Relaxed surfaces of SrV4O10 (P-1)

Miller indices refer to the conventional cell with roughly a = 6.1 Å, b = 7.3 Å, c = 9.0 Å, alpha = 89.9°, beta = 87.9°, gamma = 72.6°. A slab's termination, or an adsorbate's site, needn't be the most stable one. Unless it was free, the lattice is the bulk crystal's, which may come from another functional.

A (001) slab (20 O, 2 Sr and 8 V atoms, net moment 4 μB), relaxed in r2SCAN:
30
Lattice="6.1096 0 0 2.1912 6.9936 0 0 0 22.6683" pbc="T T F"
O 6.505 3.751 7.694
O 5.419 0.226 7.756
O 4.997 6.133 7.82
O 2.998 4.857 7.876
O 1.886 1.335 7.982
O 3.925 2.637 7.989
V 3.749 0.734 8.332
V 2.062 3.241 8.318
V 4.927 4.266 8.27
V 3.099 6.703 8.287
O 1.89 3.347 9.946
O 5.126 4.349 9.865
O 2.955 6.692 9.925
O 3.828 0.558 9.963
Sr 7.072 5.462 11.127
Sr 1.933 1.347 11.541
O 6.05 0.117 12.743
O 7.115 3.462 12.722
O 5.177 6.251 12.705
O 3.879 2.46 12.803
V 5.256 6.075 14.336
V 5.906 0.106 14.381
V 4.078 2.543 14.398
V 6.943 3.568 14.35
O 5.081 4.173 14.679
O 7.12 5.474 14.686
O 4.008 0.676 14.848
O 6.007 1.952 14.792
O 3.586 6.583 14.912
O 2.5 3.058 14.974

A (001) slab with H added as an adsorbate (1 H, 20 O, 2 Sr and 8 V atoms, net moment 3 μB), relaxed in r2SCAN with the first 16 atoms held:
31
Lattice="6.1096 0 0 2.1912 6.9936 0 0 0 22.6683" pbc="T T F"
O 6.505 3.751 6.444
O 5.419 0.226 6.506
O 2.998 4.857 6.626
O 4.997 6.133 6.57
O 1.886 1.335 6.732
O 3.925 2.637 6.739
V 4.927 4.266 7.02
V 3.099 6.703 7.037
V 3.749 0.734 7.082
V 2.062 3.241 7.068
O 5.126 4.349 8.615
O 3.828 0.558 8.713
O 1.89 3.347 8.696
O 2.955 6.692 8.675
Sr 7.072 5.462 9.877
Sr 1.933 1.347 10.291
O 5.172 6.249 11.436
O 6.044 0.139 11.5
O 7.085 3.451 11.482
O 3.862 2.498 11.564
V 5.772 0.166 13.121
V 6.906 3.566 13.112
V 5.315 6.062 13.065
V 4.059 2.59 13.159
O 5.027 4.196 13.442
O 7.114 5.441 13.462
O 3.97 0.711 13.615
O 5.979 2.003 13.621
O 2.458 3.046 13.743
O 3.645 6.783 13.901
H 1.733 0.644 14.267

A (001) slab with H added as an adsorbate (1 H, 20 O, 2 Sr and 8 V atoms, net moment 5 μB), relaxed in r2SCAN with the first 16 atoms held:
31
Lattice="6.1096 0 0 2.1912 6.9936 0 0 0 22.6683" pbc="T T F"
O 6.505 3.751 6.444
O 5.419 0.226 6.506
O 2.998 4.857 6.626
O 4.997 6.133 6.57
O 1.886 1.335 6.732
O 3.925 2.637 6.739
V 4.927 4.266 7.02
V 3.099 6.703 7.037
V 3.749 0.734 7.082
V 2.062 3.241 7.068
O 5.126 4.349 8.615
O 3.828 0.558 8.713
O 1.89 3.347 8.696
O 2.955 6.692 8.675
Sr 7.072 5.462 9.877
Sr 1.933 1.347 10.291
O 6.034 0.104 11.498
O 3.93 2.46 11.526
O 1.211 3.498 11.477
O 5.182 6.297 11.525
V 4.179 2.507 13.113
V 7.169 3.551 13.119
V 5.934 0.106 13.155
V 5.257 6.172 13.163
O 6.054 2.171 13.45
O 7.072 5.335 13.469
O 4.136 0.674 13.681
O 2.472 2.967 13.818
O 4.601 4.375 13.751
O 3.619 6.758 13.88
H 3.784 4.646 14.196

A (001) slab (20 O, 2 Sr and 8 V atoms, net moment 4 μB), relaxed in HSE06+D4 with the first 16 atoms held:
30
Lattice="6.1096 0 0 2.1912 6.9936 0 0 0 22.6683" pbc="T T F"
O 6.505 3.751 6.444
O 5.419 0.226 6.506
O 2.998 4.857 6.626
O 4.997 6.133 6.57
O 1.886 1.335 6.732
O 3.925 2.637 6.739
V 4.927 4.266 7.02
V 3.099 6.703 7.037
V 3.749 0.734 7.082
V 2.062 3.241 7.068
O 5.126 4.349 8.615
O 3.828 0.558 8.713
O 1.89 3.347 8.696
O 2.955 6.692 8.675
Sr 7.072 5.462 9.877
Sr 1.933 1.347 10.291
O 5.172 6.254 11.437
O 6.065 0.114 11.495
O 7.104 3.451 11.45
O 3.86 2.448 11.561
V 5.284 6.064 13.046
V 5.919 0.104 13.116
V 4.053 2.529 13.139
V 6.905 3.561 13.058
O 5.077 4.132 13.387
O 7.113 5.495 13.371
O 6.007 1.912 13.504
O 4.002 0.691 13.576
O 2.543 3.036 13.72
O 3.509 6.586 13.668

A (001) slab with H added as an adsorbate (1 H, 20 O, 2 Sr and 8 V atoms, net moment 3 μB), relaxed in HSE06+D4 with the first 16 atoms held:
31
Lattice="6.1096 0 0 2.1912 6.9936 0 0 0 22.6683" pbc="T T F"
O 6.505 3.751 6.444
O 5.419 0.226 6.506
O 2.998 4.857 6.626
O 4.997 6.133 6.57
O 1.886 1.335 6.732
O 3.925 2.637 6.739
V 4.927 4.266 7.02
V 3.099 6.703 7.037
V 3.749 0.734 7.082
V 2.062 3.241 7.068
O 5.126 4.349 8.615
O 3.828 0.558 8.713
O 1.89 3.347 8.696
O 2.955 6.692 8.675
Sr 7.072 5.462 9.877
Sr 1.933 1.347 10.291
O 5.179 6.252 11.428
O 6.071 0.126 11.503
O 7.108 3.452 11.47
O 3.864 2.498 11.561
V 5.326 6.063 13.038
V 5.794 0.168 13.108
V 4.06 2.591 13.137
V 6.889 3.573 13.078
O 5.032 4.176 13.364
O 7.107 5.456 13.447
O 3.991 0.721 13.546
O 5.99 1.993 13.614
O 2.534 3.019 13.745
O 3.669 6.77 13.885
H 1.751 0.622 14.265
